Relaxed crystal structures

LiAu3 (Pm-3m), relaxed in r2SCAN:
{"group": "Pm-3m", "cell": {"a": 4.024}, "sites": [["Li", "1a", 0, 0, 0], ["Au", "3c", 0, 0.5, 0.5]]}

Li3Au (Fm-3m), relaxed in r2SCAN:
{"group": "Fm-3m", "cell": {"a": 6.257}, "sites": [["Au", "4a", 0, 0, 0], ["Li", "4b", 0.5, 0.5, 0.5], ["Li", "8c", 0.25, 0.25, 0.25]]}

NaLiAu4 (F-43m), relaxed in r2SCAN:
{"group": "F-43m", "cell": {"a": 7.783}, "sites": [["Na", "4a", 0, 0, 0], ["Li", "4c", 0.25, 0.25, 0.25], ["Au", "16e", 0.6249, 0.6249, 0.6249]]}

LiAu4 (I4/m), relaxed in r2SCAN:
{"group": "I4/m", "cell": {"a": 6.419, "c": 4.066}, "sites": [["Li", "2a", 0, 0, 0], ["Au", "8h", 0.203, 0.398, 0]]}

LiAu3 (I4/mmm), relaxed in r2SCAN:
{"group": "I4/mmm", "cell": {"a": 3.97, "c": 8.336}, "sites": [["Li", "2a", 0, 0, 0], ["Au", "2b", 0, 0, 0.5], ["Au", "4d", 0, 0.5, 0.25]]}

LiAu (I41/amd), relaxed in r2SCAN:
{"group": "I4_1/amd", "origin": 1, "cell": {"a": 3.872, "c": 8.245}, "sites": [["Li", "4a", 0, 0, 0], ["Au", "4b", 0, 0, 0.5]]}

LiAu2 (Immm), relaxed in r2SCAN:
{"group": "Immm", "cell": {"a": 2.794, "b": 8.724, "c": 3.997}, "sites": [["Li", "2a", 0, 0, 0], ["Au", "4g", 0, 0.3399, 0]]}

LiAu5 (P-62m), relaxed in r2SCAN:
{"group": "P-62m", "cell": {"a": 4.982, "c": 4.732}, "sites": [["Li", "1a", 0, 0, 0], ["Au", "2c", "1/3", "2/3", 0], ["Au", "3g", 0.3289, 0, 0.5]]}

LiAu5 (Cmmm), relaxed in r2SCAN:
{"group": "Cmmm", "cell": {"a": 3.954, "b": 12.475, "c": 4.076}, "sites": [["Li", "2a", 0, 0, 0], ["Au", "2c", 0.5, 0, 0.5], ["Au", "4i", 0, 0.3404, 0], ["Au", "4j", 0, 0.164, 0.5]]}

Li2Au (P6/mmm), relaxed in r2SCAN:
{"group": "P6/mmm", "cell": {"a": 4.331, "c": 2.74}, "sites": [["Au", "1a", 0, 0, 0], ["Li", "2d", "1/3", "2/3", 0.5]]}

LiAu3 (I4/mmm), relaxed in PBEsol:
{"group": "I4/mmm", "cell": {"a": 3.939, "c": 8.242}, "sites": [["Li", "2a", 0, 0, 0], ["Au", "2b", 0, 0, 0.5], ["Au", "4d", 0, 0.5, 0.25]]}

LiAu3 (Pm-3m), relaxed in PBEsol:
{"group": "Pm-3m", "cell": {"a": 3.985}, "sites": [["Li", "1a", 0, 0, 0], ["Au", "3c", 0, 0.5, 0.5]]}
